Relaxed structures: Ag on CdS(10-10)

The contact is strained to fit the semiconductor's face, in one or more orientations, and the learned potential PET-MAD chose the terminations. DFT then relaxed each cell, with the semiconductor's middle held.

A periodic cell with two interfaces (Ag69Cd39S42), relaxed in r2SCAN:
150
Lattice="4.1703 6.7775 0 -8.3407 6.7775 0 -0.272 -2.7999 38.786" pbc="T T T"
S 0 0.837 0.602
Cd -4.17 3.392 0.602
Cd 0 3.392 0.602
S -4.17 7.615 0.602
S 0 7.615 0.602
Cd -4.17 10.169 0.602
Cd 0 0.003 3.01
S -4.17 4.226 3.01
S 0 4.226 3.01
Cd -4.17 6.781 3.01
Cd 0 6.781 3.01
S -4.17 11.004 3.01
Cd -2.085 3.392 4.214
Cd 2.085 3.392 4.214
S -6.256 7.615 4.214
S -2.085 7.615 4.214
S 2.085 7.615 4.214
Cd -2.085 10.169 4.214
S -2.102 4.226 6.601
S 2.127 4.193 6.627
Cd 2.11 6.736 6.608
Cd -6.233 6.771 6.619
Cd -2.115 6.776 6.619
S -2.115 10.997 6.613
Cd 0.006 3.346 7.731
S 0.006 7.605 7.747
S 0.013 0.806 7.814
Cd -4.191 3.379 7.779
S -4.173 7.612 7.867
Cd -4.153 10.188 7.95
S -0.084 4.193 10.106
Cd 0.015 6.725 10.106
Cd 0.12 0.006 10.236
S -4.324 4.083 10.203
Cd -4.256 6.618 10.209
S -4.087 11.038 10.328
Ag 2.027 3.663 11.224
Cd -2.158 3.41 11.253
Ag -2.17 9.749 11.291
S 2.083 7.513 11.397
S -2.09 7.165 11.51
S -6.187 7.698 11.524
Ag 0.131 3.899 13.524
Ag 2.397 5.704 13.457
Ag -3.278 11.285 13.546
Ag 0.486 0.795 13.6
Ag -4.729 3.382 13.619
Ag -2.466 5.186 13.556
Ag -5.17 6.34 13.562
Ag -0.23 7.056 13.587
Ag -2.127 2.099 13.704
Ag -2.898 8.327 13.682
Ag -5.533 9.469 13.666
Ag 0.662 5.569 15.82
Ag -5.048 11.142 15.836
Ag -1.196 0.567 15.882
Ag 1.014 2.469 15.873
Ag -1.617 3.75 15.863
Ag -4.254 5.018 15.87
Ag -6.915 6.164 15.884
Ag -1.962 6.802 15.911
Ag -4.624 8.012 15.915
Ag 0.279 8.626 15.918
Ag -2.357 9.922 15.895
Ag -0.303 -0.854 18.202
Ag -0.717 2.277 18.164
Ag -3.355 3.518 18.163
Ag 1.577 4.115 18.151
Ag -5.991 4.733 18.184
Ag -1.066 5.314 18.17
Ag -3.706 6.572 18.205
Ag 1.215 7.147 18.173
Ag -6.388 7.83 18.19
Ag -1.458 8.46 18.21
Ag -4.115 9.693 18.175
Ag -2.445 2.029 20.45
Ag 0.201 0.827 20.481
Ag -5.071 3.287 20.503
Ag -0.14 3.88 20.489
Ag -2.806 5.125 20.501
Ag 2.125 5.728 20.507
Ag -5.48 6.362 20.466
Ag -0.546 6.93 20.465
Ag -3.208 8.21 20.486
Ag -5.834 9.467 20.494
Ag -3.551 11.286 20.524
Ag -4.164 1.764 22.744
Ag -1.875 3.646 22.731
Ag -1.54 0.588 22.821
Ag 0.798 2.442 22.796
Ag 3.056 4.33 22.806
Ag -4.59 4.964 22.759
Ag 0.367 5.528 22.801
Ag -7.223 6.178 22.801
Ag -2.301 6.751 22.818
Ag -4.947 7.943 22.788
Ag -2.621 9.783 22.783
Ag -3.651 3.49 24.895
Ag -1.024 2.311 25.024
Ag -4.406 9.604 24.975
Ag 1.329 4.138 25.091
Ag -6.32 4.656 25.097
Ag -1.374 5.265 25.093
Ag 0.887 7.12 25.122
Ag -6.67 7.772 25.1
Ag -1.753 8.33 25.083
Ag -0.588 -0.861 25.161
Ag -4.052 6.424 25.201
S -0.266 1.11 27.206
S -4.409 1.527 27.319
S -4.424 8.166 27.309
Ag -0.345 3.769 27.385
Cd -4.5 4.204 27.402
Cd -4.447 10.879 27.42
Cd -2.386 0.495 28.544
S 1.719 4.73 28.535
S -2.33 4.839 28.536
Cd -2.295 7.377 28.546
Cd -6.505 7.41 28.596
S -6.564 4.845 28.702
S -2.357 1.419 30.925
Cd -2.348 3.984 30.915
S 1.812 1.436 30.994
Cd 1.796 3.99 30.955
S -2.353 8.186 30.972
Cd -6.531 3.945 31.072
S -0.299 -1.955 32.182
Cd -0.287 0.597 32.162
S -4.418 4.805 32.177
S -0.285 4.812 32.171
Cd -4.439 7.354 32.169
Cd -0.257 7.364 32.164
S -4.442 1.426 34.572
S -0.272 1.426 34.572
Cd -4.442 3.981 34.572
Cd -0.272 3.981 34.572
S -4.442 8.204 34.572
Cd -4.442 10.758 34.572
Cd -2.357 0.592 35.776
S -6.527 4.815 35.776
S -2.357 4.815 35.776
S 1.813 4.815 35.776
Cd -6.527 7.369 35.776
Cd -2.357 7.369 35.776
S -2.357 1.426 38.184
S 1.813 1.426 38.184
Cd -6.527 3.981 38.184
Cd -2.357 3.981 38.184
Cd 1.813 3.981 38.184
S -2.357 8.204 38.184

A periodic cell with two interfaces (Ag73Cd39S42), relaxed in r2SCAN:
154
Lattice="0 6.7775 0 -12.511 0 0 -5.93 -1.8811 39.5831" pbc="T T T"
S -12.511 0.837 0.602
S -8.341 0.837 0.602
S -4.17 0.837 0.602
Cd -12.511 3.392 0.602
Cd -8.341 3.392 0.602
Cd -4.17 3.392 0.602
Cd -12.511 0.003 3.01
Cd -8.341 0.003 3.01
Cd -4.17 0.003 3.01
S -12.511 4.226 3.01
S -8.341 4.226 3.01
S -4.17 4.226 3.01
S -10.426 0.837 4.214
S -6.255 0.837 4.214
S -2.085 0.837 4.214
Cd -10.426 3.392 4.214
Cd -6.255 3.392 4.214
Cd -2.085 3.392 4.214
Cd -10.421 0.003 6.619
Cd -6.266 -0.007 6.615
Cd -2.058 -0.013 6.616
S -10.415 4.229 6.61
S -6.277 4.221 6.608
S -2.056 4.211 6.622
Cd -4.177 3.37 7.743
S -12.498 0.828 7.831
S -8.34 0.837 7.82
S -4.161 0.817 7.788
Cd -12.471 3.381 7.836
Cd -8.354 3.388 7.85
Cd -4.163 -0.074 10.165
Cd -12.453 -0.033 10.233
Cd -8.345 -0.012 10.219
S -12.448 4.197 10.242
S -8.37 4.222 10.23
S -4.213 4.17 10.159
Cd -2.069 3.305 11.16
S -6.217 0.78 11.411
S -2.085 0.75 11.4
Cd -6.32 3.345 11.401
S -10.404 0.727 11.543
Ag -10.395 3.595 11.628
Ag -9.89 5.847 13.514
Ag -12.396 4.485 13.622
Ag -13.552 0.502 13.733
Ag -7.345 0.475 13.705
Ag -11.042 1.903 13.737
Ag -4.85 1.942 13.719
Ag -8.474 3.3 13.684
Ag -3.524 5.927 13.714
Ag -6.015 4.63 13.833
Ag -2.375 3.266 13.901
Ag -11.667 -0.182 15.713
Ag -9.173 1.194 15.736
Ag -10.442 3.933 15.662
Ag -7.997 5.338 15.733
Ag -5.435 -0.128 15.779
Ag -2.965 1.189 15.786
Ag -12.911 2.495 15.769
Ag -6.716 2.561 15.783
Ag -4.206 3.943 15.848
Ag -14.16 5.284 15.776
Ag -9.834 -0.824 17.816
Ag -3.552 -0.837 17.837
Ag -13.556 0.52 17.816
Ag -7.321 0.546 17.828
Ag -11.038 1.878 17.802
Ag -4.83 1.906 17.833
Ag -14.793 3.225 17.818
Ag -8.596 3.268 17.805
Ag -12.288 4.567 17.8
Ag -6.106 4.614 17.832
Ag -14.174 5.255 19.835
Ag -11.693 -0.145 19.854
Ag -5.439 -0.146 19.852
Ag -15.447 1.207 19.852
Ag -9.186 1.217 19.86
Ag -12.922 2.554 19.854
Ag -6.702 2.583 19.86
Ag -10.451 3.927 19.87
Ag -4.178 3.909 19.854
Ag -7.963 5.295 19.867
Ag -9.836 -0.8 21.912
Ag -3.538 -0.838 21.867
Ag -13.582 0.525 21.877
Ag -7.303 0.526 21.897
Ag -11.059 1.877 21.892
Ag -4.814 1.873 21.897
Ag -14.805 3.235 21.89
Ag -8.574 3.265 21.891
Ag -12.336 4.628 21.905
Ag -6.049 4.602 21.878
Ag -15.42 1.187 23.947
Ag -9.171 1.234 23.943
Ag -12.922 2.57 23.928
Ag -6.711 2.559 23.943
Ag -10.451 3.927 23.928
Ag -4.182 3.897 23.935
Ag -7.92 5.281 23.936
Ag -5.394 -0.181 23.966
Ag -11.762 -0.08 23.973
Ag -14.224 5.307 24.02
Ag -9.772 -0.766 25.874
Ag -4.73 1.83 25.922
Ag -14.789 3.277 25.904
Ag -6.114 4.574 25.927
Ag -7.266 0.52 26.043
Ag -11.134 1.844 25.971
Ag -8.631 3.293 26.01
Ag -12.242 4.684 25.981
Ag -16.142 -0.918 26.13
Ag -13.659 0.463 26.171
S -14.258 2.177 28.12
S -6.024 2.171 28.063
Ag -14.158 4.942 28.052
S -10.072 2.286 28.248
Cd -10.15 4.827 28.369
Ag -5.902 4.604 28.706
S -16.281 -1.09 29.212
Cd -16.395 1.43 29.32
S -8.026 -1.115 29.415
S -12.215 -1.049 29.429
Cd -12.2 1.486 29.442
Cd -8.015 1.387 29.472
Cd -16.333 4.904 31.632
S -16.37 2.34 31.707
S -12.196 2.346 31.821
S -8.004 2.335 31.814
Cd -12.218 4.895 31.811
Cd -8.007 4.894 31.823
S -10.111 -1.051 32.983
S -5.881 -1.061 32.952
S -14.315 -1.043 32.969
Cd -14.314 1.509 32.958
Cd -10.102 1.494 32.977
Cd -5.898 1.491 32.969
S -14.271 2.345 35.369
S -10.1 2.345 35.369
S -5.93 2.345 35.369
Cd -14.271 4.9 35.369
Cd -10.1 4.9 35.369
Cd -5.93 4.9 35.369
S -16.356 -1.044 36.573
S -12.186 -1.044 36.573
S -8.015 -1.044 36.573
Cd -16.356 1.511 36.573
Cd -12.186 1.511 36.573
Cd -8.015 1.511 36.573
S -16.356 2.345 38.981
S -12.186 2.345 38.981
S -8.015 2.345 38.981
Cd -16.356 4.9 38.981
Cd -12.186 4.9 38.981
Cd -8.015 4.9 38.981

A periodic cell with two interfaces (Ag73Cd39S42), relaxed in r2SCAN:
154
Lattice="4.1703 6.7775 0 -8.3407 6.7775 0 -5.2968 0.3019 39.5032" pbc="T T T"
S 0 0.837 0.602
Cd -4.17 3.392 0.602
Cd 0 3.392 0.602
S -4.17 7.615 0.602
S 0 7.615 0.602
Cd -4.17 10.169 0.602
S -4.17 4.226 3.01
S 0 4.226 3.01
Cd -8.341 6.781 3.01
Cd -4.17 6.781 3.01
Cd 0 6.781 3.01
S -4.17 11.004 3.01
Cd -2.085 3.392 4.214
S -6.255 7.615 4.214
S -2.085 7.615 4.214
S 2.085 7.615 4.214
Cd -6.255 10.169 4.214
Cd -2.085 10.169 4.214
S -2.095 4.211 6.615
Cd -6.258 6.784 6.622
Cd -2.079 6.762 6.609
Cd 2.077 6.774 6.619
S -6.249 11 6.617
S -2.088 11.014 6.6
Cd -4.195 3.369 7.806
Cd 0.001 3.389 7.799
S -8.35 7.612 7.817
S -4.16 7.63 7.779
S -0.007 7.591 7.84
Cd -4.152 10.179 7.826
S 0.002 4.193 10.216
S -4.23 4.252 10.164
Cd -8.387 6.707 10.196
Cd -0.063 6.749 10.245
Cd -4.064 6.79 10.17
S -4.132 10.964 10.237
Cd -2.185 3.384 11.278
Cd -6.206 10.065 11.314
S -6.23 7.465 11.375
S -2.105 0.806 11.466
S -2.095 7.615 11.529
Ag -2.046 10.408 11.627
Ag -5.409 5.658 13.537
Ag -4.309 3.046 13.65
Ag -2.385 6.143 13.587
Ag 0.55 7.004 13.647
Ag -4.086 11.597 13.587
Ag -9 7.617 13.694
Ag -6.128 8.418 13.748
Ag -3.176 8.933 13.683
Ag -6.971 11.092 13.816
Ag -1.423 3.575 13.907
Ag -6.291 3.934 15.619
Ag -3.398 4.64 15.726
Ag -7.18 6.604 15.684
Ag -4.254 7.287 15.69
Ag -1.304 7.999 15.668
Ag -5.018 10.021 15.738
Ag -2.623 1.863 15.762
Ag -0.435 5.357 15.782
Ag -7.975 9.303 15.799
Ag -5.852 12.757 15.757
Ag -3.154 9.02 17.732
Ag -4.445 2.924 17.773
Ag -1.525 3.591 17.771
Ag -8.17 4.942 17.784
Ag -5.301 5.605 17.756
Ag -2.374 6.3 17.768
Ag 0.574 6.988 17.829
Ag -9.032 7.657 17.826
Ag -6.093 8.319 17.774
Ag -6.925 11.045 17.786
Ag -6.322 3.924 19.837
Ag -3.404 4.614 19.845
Ag -0.49 5.279 19.831
Ag -7.14 6.642 19.829
Ag -4.218 7.311 19.805
Ag -1.324 7.986 19.812
Ag -7.97 9.357 19.837
Ag -5.047 10.017 19.817
Ag -5.902 12.736 19.839
Ag -2.576 1.914 19.851
Ag -4.482 2.889 21.883
Ag -1.524 3.597 21.883
Ag -8.198 4.949 21.867
Ag -5.263 5.62 21.885
Ag -2.339 6.304 21.915
Ag 0.547 6.978 21.872
Ag -9.027 7.657 21.875
Ag -6.094 8.331 21.875
Ag -3.196 8.992 21.87
Ag -6.935 11.052 21.864
Ag -2.584 1.899 23.914
Ag -6.377 3.888 23.942
Ag -3.452 4.555 23.925
Ag -10.098 5.953 23.937
Ag -7.148 6.621 23.908
Ag -4.204 7.319 23.934
Ag -7.97 9.383 23.888
Ag -5.053 10.044 23.916
Ag -0.466 5.297 23.962
Ag -1.284 7.997 24.018
Ag -1.621 3.484 25.95
Ag -5.298 5.662 25.89
Ag -2.4 6.241 25.929
Ag -8.926 7.679 25.878
Ag -6.104 8.352 25.907
Ag -3.437 0.289 26.02
Ag -8.164 4.958 25.96
Ag -7.053 11.042 25.986
Ag -4.567 2.889 26.099
Ag -3.229 8.911 26.052
Ag -1.138 7.516 28.022
S -5.317 10.831 27.99
S -1.077 4.724 28.055
S -5.256 4.45 28.196
Ag -9.724 6.512 28.302
Cd -5.325 7.076 28.377
S -7.583 7.772 29.221
S -11.494 7.983 29.214
Cd -3.031 3.732 29.321
Cd -7.53 10.306 29.307
Cd -7.364 3.626 29.405
S -3.208 7.883 29.395
Cd -11.572 7.094 31.569
S -7.391 11.297 31.647
S -7.392 4.547 31.745
S -3.2 4.519 31.735
Cd -7.427 7.107 31.668
Cd -3.202 7.059 31.782
S -5.266 1.131 32.896
Cd -5.293 3.673 32.891
S -9.51 7.902 32.884
S -5.335 7.916 32.887
Cd -9.448 10.449 32.896
Cd -5.325 10.466 32.885
S -9.467 4.528 35.29
S -5.297 4.528 35.29
Cd -9.467 7.083 35.29
Cd -5.297 7.083 35.29
Cd -1.126 7.083 35.29
S -9.467 11.306 35.29
Cd -7.382 3.694 36.494
Cd -3.212 3.694 36.494
S -11.552 7.917 36.494
S -7.382 7.917 36.494
S -3.212 7.917 36.494
Cd -7.382 10.471 36.494
S -7.382 4.528 38.901
S -3.212 4.528 38.901
Cd -11.552 7.083 38.901
Cd -7.382 7.083 38.901
Cd -3.212 7.083 38.901
S -7.382 11.306 38.901

A periodic cell with two interfaces (Ag90Cd55S57), relaxed in r2SCAN:
202
Lattice="-8.3407 0 0 -4.1703 -13.555 0 -3.3994 0.7649 39.0789" pbc="T T T"
S -8.341 -12.718 0.602
S -4.17 -12.718 0.602
Cd -8.341 -10.163 0.602
Cd -4.17 -10.163 0.602
S -8.341 -5.94 0.602
S -4.17 -5.94 0.602
Cd -8.341 -3.386 0.602
Cd -4.17 -3.386 0.602
S -8.341 -9.329 3.01
S -4.17 -9.329 3.01
Cd -8.341 -6.774 3.01
Cd -4.17 -6.774 3.01
S -8.341 -2.551 3.01
S -4.17 -2.551 3.01
Cd -8.341 0.003 3.01
Cd -4.17 0.003 3.01
S -10.426 -12.718 4.214
S -6.255 -12.718 4.214
Cd -10.426 -10.163 4.214
Cd -6.255 -10.163 4.214
S -10.426 -5.94 4.214
S -6.255 -5.94 4.214
Cd -6.255 -3.386 4.214
Cd -2.085 -3.386 4.214
S -10.422 -9.337 6.605
S -6.25 -9.33 6.603
Cd -10.461 -6.783 6.609
Cd -6.291 -6.776 6.619
S -6.244 -2.577 6.639
S -2.071 -2.578 6.633
Cd -6.212 -0.029 6.608
Cd -2.054 -0.034 6.597
S -12.479 -12.753 7.778
S -8.293 -12.739 7.793
Cd -8.333 -10.19 7.772
Cd -4.168 -10.207 7.762
S -8.384 -5.959 7.797
S -4.201 -5.944 7.787
Cd -8.332 -3.412 7.859
Cd -4.154 -3.395 7.861
S -4.151 -9.324 10.143
Cd -8.26 -0.132 10.143
S -8.33 -9.299 10.155
Cd -4.205 -6.76 10.188
Cd -8.443 -6.719 10.226
Cd -4.077 -0.079 10.181
S -8.309 -2.662 10.294
S -4.115 -2.617 10.294
Cd -10.407 -10.274 11.213
Cd -6.241 -10.2 11.246
S -10.351 -12.795 11.27
S -6.132 -12.815 11.398
S -6.318 -5.979 11.369
S -10.536 -5.945 11.481
Cd -6.195 -3.399 11.663
Cd -10.399 -3.192 11.784
Ag -11.122 -7.391 13.529
Ag -9.265 -0.679 13.48
Ag -9.548 -12.868 13.627
Ag -7.44 -6.096 13.626
Ag -3.708 -4.745 13.587
Ag -4.542 -2.033 13.573
Ag -5.871 -11.503 13.7
S -10.349 -9.875 13.743
Ag -6.572 -8.784 13.672
Ag -8.262 -3.326 13.658
Ag -12.604 -9.474 15.048
Ag -5.978 -4.02 15.03
Ag -2.248 -2.689 14.981
Ag -6.848 -1.308 15.003
Ag -11.862 -12.192 15.111
Ag -8.177 -10.815 15.104
Ag -8.882 -8.079 15.133
Ag -5.099 -6.754 15.105
Ag -9.726 -5.386 15.11
Ag -3.131 0.011 15.129
Ag -7.429 -6.071 16.534
Ag -9.129 -0.653 16.517
Ag -9.566 -12.871 16.587
Ag -5.811 -11.485 16.58
Ag -6.575 -8.78 16.592
Ag -11.204 -7.432 16.612
Ag -3.695 -4.711 16.553
Ag -8.277 -3.356 16.576
Ag -4.54 -2.013 16.57
Ag -10.391 -10.155 16.744
Ag -10.576 -2.675 18.04
Ag -11.864 -12.185 18.122
Ag -8.061 -10.818 18.12
Ag -12.688 -9.467 18.125
Ag -8.885 -8.104 18.097
Ag -5.162 -6.753 18.109
Ag -9.741 -5.389 18.089
Ag -5.987 -4.043 18.061
Ag -6.835 -1.337 18.075
Ag -3.061 0.029 18.107
Ag -9.547 -12.851 19.587
Ag -5.789 -11.502 19.632
Ag -6.62 -8.786 19.643
Ag -11.187 -7.429 19.587
Ag -7.445 -6.065 19.565
Ag -3.69 -4.711 19.566
Ag -8.281 -3.353 19.583
Ag -4.538 -2.005 19.597
Ag -9.115 -0.65 19.597
Ag -10.372 -10.14 19.651
Ag -8.094 -10.825 21.143
Ag -12.653 -9.455 21.126
Ag -8.915 -8.105 21.113
Ag -5.139 -6.752 21.093
Ag -9.738 -5.39 21.082
Ag -5.986 -4.037 21.08
Ag -10.568 -2.674 21.066
Ag -6.825 -1.333 21.093
Ag -3.079 0.025 21.117
Ag -11.833 -12.165 21.152
Ag -9.534 -12.849 22.609
Ag -5.803 -11.488 22.634
Ag -11.188 -7.408 22.615
Ag -7.453 -6.081 22.561
Ag -3.662 -4.687 22.575
Ag -8.269 -3.372 22.601
Ag -4.499 -1.987 22.644
Ag -9.118 -0.64 22.613
Ag -10.369 -10.137 22.706
Ag -6.658 -8.784 22.651
Ag -5.21 -6.734 24.041
Ag -12.718 -9.461 24.083
Ag -9.639 -5.373 24.138
Ag -5.991 -4.06 24.076
Ag -10.499 -2.678 24.08
Ag -6.822 -1.358 24.076
Ag -11.861 -12.185 24.193
Ag -8.085 -10.772 24.229
Ag -8.936 -8.074 24.159
Ag -3.041 0.061 24.179
Ag -9.535 -12.808 25.494
Ag -11.287 -7.385 25.521
Ag -11.955 -4.686 25.485
Ag -4.524 -2.028 25.53
Ag -14.117 -11.484 25.628
Ag -6.601 -8.683 25.578
Ag -9.108 -0.718 25.597
Ag -10.526 -10.15 25.718
Ag -8.202 -3.54 25.723
Ag -6.086 -5.64 26.436
Ag -8.778 -6.364 26.598
Cd -11.71 -12.582 27.357
Cd -7.51 -12.802 27.491
S -7.651 -1.791 27.606
S -11.67 -8.623 27.768
S -7.575 -8.372 27.809
S -3.428 -1.809 27.77
Cd -11.773 -6.035 28.152
S -9.623 -12.02 28.813
S -13.789 -11.936 28.796
S -9.544 -5.198 28.834
Cd -9.54 -9.479 28.917
Cd -13.863 -9.376 28.863
S -5.639 -5.158 28.894
Cd -9.654 -2.676 28.906
Cd -5.552 -2.616 28.891
Cd -13.818 -12.788 31.216
Cd -9.653 -12.806 31.242
Cd -9.621 -6.041 31.226
S -13.805 -8.579 31.29
S -9.636 -8.591 31.303
Cd -5.528 -6.034 31.29
S -9.686 -1.782 31.286
S -5.517 -1.795 31.297
S -7.561 -11.972 32.447
S -11.735 -5.207 32.437
S -11.739 -11.97 32.45
Cd -11.725 -9.42 32.469
Cd -7.548 -9.422 32.472
S -7.59 -5.168 32.483
Cd -11.766 -2.654 32.461
Cd -7.606 -2.618 32.465
Cd -11.74 -12.787 34.865
Cd -7.57 -12.787 34.865
S -11.74 -8.564 34.865
S -7.57 -8.564 34.865
Cd -11.74 -6.009 34.865
Cd -7.57 -6.009 34.865
S -11.74 -1.786 34.865
S -7.57 -1.786 34.865
S -13.825 -11.953 36.069
S -9.655 -11.953 36.069
Cd -13.825 -9.398 36.069
Cd -9.655 -9.398 36.069
S -9.655 -5.175 36.069
S -5.485 -5.175 36.069
Cd -9.655 -2.621 36.069
Cd -5.485 -2.621 36.069
Cd -13.825 -12.787 38.477
Cd -9.655 -12.787 38.477
S -13.825 -8.564 38.477
S -9.655 -8.564 38.477
Cd -9.655 -6.009 38.477
Cd -5.485 -6.009 38.477
S -9.655 -1.786 38.477
S -5.485 -1.786 38.477
